Relaxed structures from a DFT study of the reaction CH3* → CH3(g) (desorption of a radical) at a surface Ga atom on otherwise clean GaSb(110)

They can include metastable forms and reference structures, such as a clean host or a free molecule. Learned potentials proposed many of the starting structures, and made any amorphous part.

A slab (CGa30H15Sb30, net moment 1 μB), relaxed in r2SCAN+rVV10 with the first 24 atoms held:
76
Lattice="12.9505 0 0 0 12.2098 0 0 0 25" pbc="T T F"
H 2.158 3.586 6
H 6.475 3.586 6
H 10.792 3.586 6
H 2.158 9.691 6
H 6.475 9.691 6
H 10.792 9.691 6
H 0 0.906 6.123
H 4.317 0.906 6.123
H 8.634 0.906 6.123
H 0 7.011 6.123
H 4.317 7.011 6.123
H 8.634 7.011 6.123
Ga 0 0 7.404
Ga 4.317 0 7.404
Ga 8.634 0 7.404
Sb 2.158 4.579 7.404
Sb 6.475 4.579 7.404
Sb 10.792 4.579 7.404
Ga 0 6.105 7.404
Ga 4.317 6.105 7.404
Ga 8.634 6.105 7.404
Sb 2.158 10.684 7.404
Sb 6.475 10.684 7.404
Sb 10.792 10.684 7.404
Ga 2.158 2.981 9.523
Ga 6.476 2.981 9.523
Ga 10.792 2.98 9.527
Ga 2.165 9.083 9.524
Ga 6.469 9.083 9.524
Ga 10.792 9.083 9.522
Sb 0.001 1.446 9.572
Sb 4.317 1.449 9.572
Sb 8.632 1.446 9.572
Sb 4.317 7.547 9.582
Sb 0.001 7.558 9.572
Sb 8.632 7.558 9.572
Sb 2.161 4.498 11.693
Sb 6.472 4.498 11.694
Sb 10.792 4.499 11.704
Ga 0.004 6.035 11.717
Ga 4.317 6.039 11.74
Ga 8.629 6.035 11.717
Sb 2.165 10.581 11.713
Sb 6.468 10.581 11.713
Sb 10.792 10.588 11.707
Ga 0.004 12.123 11.709
Ga 4.317 12.133 11.713
Ga 8.629 12.124 11.71
Sb 0.016 1.499 13.822
Sb 4.316 1.51 13.83
Sb 8.617 1.499 13.822
Ga 10.792 3.017 13.926
Ga 2.165 3.07 13.95
Sb 4.316 7.478 13.925
Sb 0.013 7.584 13.863
Sb 8.619 7.584 13.863
Ga 2.21 9.091 13.942
Ga 6.422 9.091 13.942
Ga 10.791 9.112 13.938
Ga 6.468 3.07 13.95
Ga 0.019 5.562 15.545
Ga 8.615 5.562 15.546
Ga -0.001 11.708 15.494
Ga 4.316 11.718 15.506
Ga 8.633 11.707 15.494
Ga 4.318 5.99 16.149
Sb 2.201 4.341 16.243
Sb 6.434 4.34 16.244
Sb 10.793 4.292 16.262
Sb 2.157 10.43 16.255
Sb 6.475 10.43 16.255
Sb 10.791 10.426 16.26
C 4.316 7.136 17.759
H 3.43 7.773 17.769
H 5.205 7.769 17.775
H 4.311 6.51 18.652

A slab (CGa30H15Sb30, net moment 1 μB), relaxed in r2SCAN+rVV10 with the first 24 atoms held:
76
Lattice="12.9505 0 0 0 12.2098 0 0 0 25" pbc="T T F"
H 2.158 3.586 6
H 6.475 3.586 6
H 10.792 3.586 6
H 2.158 9.691 6
H 6.475 9.691 6
H 10.792 9.691 6
H 0 0.906 6.123
H 4.317 0.906 6.123
H 8.634 0.906 6.123
H 0 7.011 6.123
H 4.317 7.011 6.123
H 8.634 7.011 6.123
Ga 0 0 7.404
Ga 4.317 0 7.404
Ga 8.634 0 7.404
Sb 2.158 4.579 7.404
Sb 6.475 4.579 7.404
Sb 10.792 4.579 7.404
Ga 0 6.105 7.404
Ga 4.317 6.105 7.404
Ga 8.634 6.105 7.404
Sb 2.158 10.684 7.404
Sb 6.475 10.684 7.404
Sb 10.792 10.684 7.404
Ga 2.158 2.981 9.521
Ga 6.475 2.981 9.52
Ga 10.792 2.98 9.526
Ga 2.164 9.083 9.524
Ga 6.469 9.083 9.524
Ga 10.792 9.083 9.521
Sb 0.001 1.447 9.572
Sb 4.317 1.449 9.573
Sb 8.632 1.447 9.572
Sb 4.317 7.547 9.582
Sb 0.001 7.558 9.572
Sb 8.632 7.558 9.572
Sb 2.16 4.496 11.691
Sb 6.474 4.497 11.69
Sb 10.792 4.497 11.704
Ga 0.004 6.033 11.716
Ga 4.317 6.032 11.739
Ga 8.63 6.033 11.716
Sb 2.165 10.582 11.712
Sb 6.469 10.582 11.713
Sb 10.792 10.592 11.703
Ga 0.005 12.126 11.711
Ga 4.317 12.134 11.716
Ga 8.629 12.126 11.712
Sb 0.015 1.496 13.828
Sb 4.316 1.506 13.836
Sb 8.618 1.496 13.828
Ga 10.792 3.017 13.926
Ga 2.164 3.067 13.945
Ga 6.469 3.066 13.945
Sb 4.317 7.486 13.916
Sb 0.01 7.589 13.857
Sb 8.623 7.589 13.857
Ga 2.206 9.094 13.942
Ga 6.426 9.094 13.943
Ga 10.792 9.121 13.934
Ga 0.005 5.572 15.543
Ga 8.633 5.573 15.542
Ga 0.004 11.703 15.5
Ga 4.317 11.711 15.511
Ga 8.629 11.703 15.501
Ga 4.315 6.008 16.147
Sb 2.196 4.362 16.224
Sb 6.438 4.367 16.219
Sb 10.793 4.289 16.268
Sb 2.159 10.42 16.263
Sb 6.474 10.42 16.263
Sb 10.792 10.424 16.261
C 4.314 7.113 17.785
H 5.206 7.741 17.827
H 3.429 7.75 17.819
H 4.307 6.452 18.653

A slab (Ga30H12Sb30), relaxed in r2SCAN+rVV10 with the first 24 atoms held:
72
Lattice="12.9505 0 0 0 12.2098 0 0 0 25" pbc="T T F"
H 2.158 3.586 6
H 6.475 3.586 6
H 10.792 3.586 6
H 2.158 9.691 6
H 6.475 9.691 6
H 10.792 9.691 6
H 0 0.906 6.123
H 4.317 0.906 6.123
H 8.634 0.906 6.123
H 0 7.011 6.123
H 4.317 7.011 6.123
H 8.634 7.011 6.123
Ga 0 0 7.404
Ga 4.317 0 7.404
Ga 8.634 0 7.404
Sb 2.158 4.579 7.404
Sb 6.475 4.579 7.404
Sb 10.792 4.579 7.404
Ga 0 6.105 7.404
Ga 4.317 6.105 7.404
Ga 8.634 6.105 7.404
Sb 2.158 10.684 7.404
Sb 6.475 10.684 7.404
Sb 10.792 10.684 7.404
Ga 2.158 2.973 9.519
Ga 6.475 2.973 9.518
Ga 10.792 2.973 9.519
Ga 2.158 9.078 9.518
Ga 6.475 9.078 9.519
Ga 10.792 9.078 9.518
Sb 0 1.447 9.574
Sb 4.317 1.447 9.574
Sb 8.633 1.447 9.574
Sb 0 7.552 9.574
Sb 4.317 7.552 9.574
Sb 8.633 7.552 9.574
Sb 2.158 4.478 11.707
Sb 6.475 4.479 11.707
Sb 10.792 4.478 11.707
Ga 0 6.012 11.703
Ga 4.317 6.012 11.704
Ga 8.634 6.012 11.703
Sb 2.158 10.583 11.707
Sb 6.475 10.583 11.707
Sb 10.792 10.583 11.707
Ga 0 12.117 11.704
Ga 4.317 12.117 11.704
Ga 8.634 12.117 11.703
Sb 0 1.462 13.848
Sb 4.317 1.462 13.848
Sb 8.633 1.462 13.848
Sb 0 7.567 13.848
Sb 4.317 7.567 13.848
Sb 8.633 7.567 13.848
Ga 2.158 3.003 13.931
Ga 6.475 3.003 13.931
Ga 10.792 3.003 13.932
Ga 2.158 9.108 13.931
Ga 6.475 9.108 13.931
Ga 10.792 9.108 13.931
Ga 0.001 5.566 15.53
Ga 4.317 5.566 15.53
Ga 8.634 5.566 15.53
Ga 0 11.671 15.53
Ga 4.317 11.671 15.529
Ga 8.634 11.671 15.53
Sb 2.159 4.275 16.282
Sb 6.476 4.275 16.283
Sb 10.792 4.275 16.282
Sb 2.159 10.38 16.282
Sb 6.475 10.38 16.282
Sb 10.792 10.379 16.283
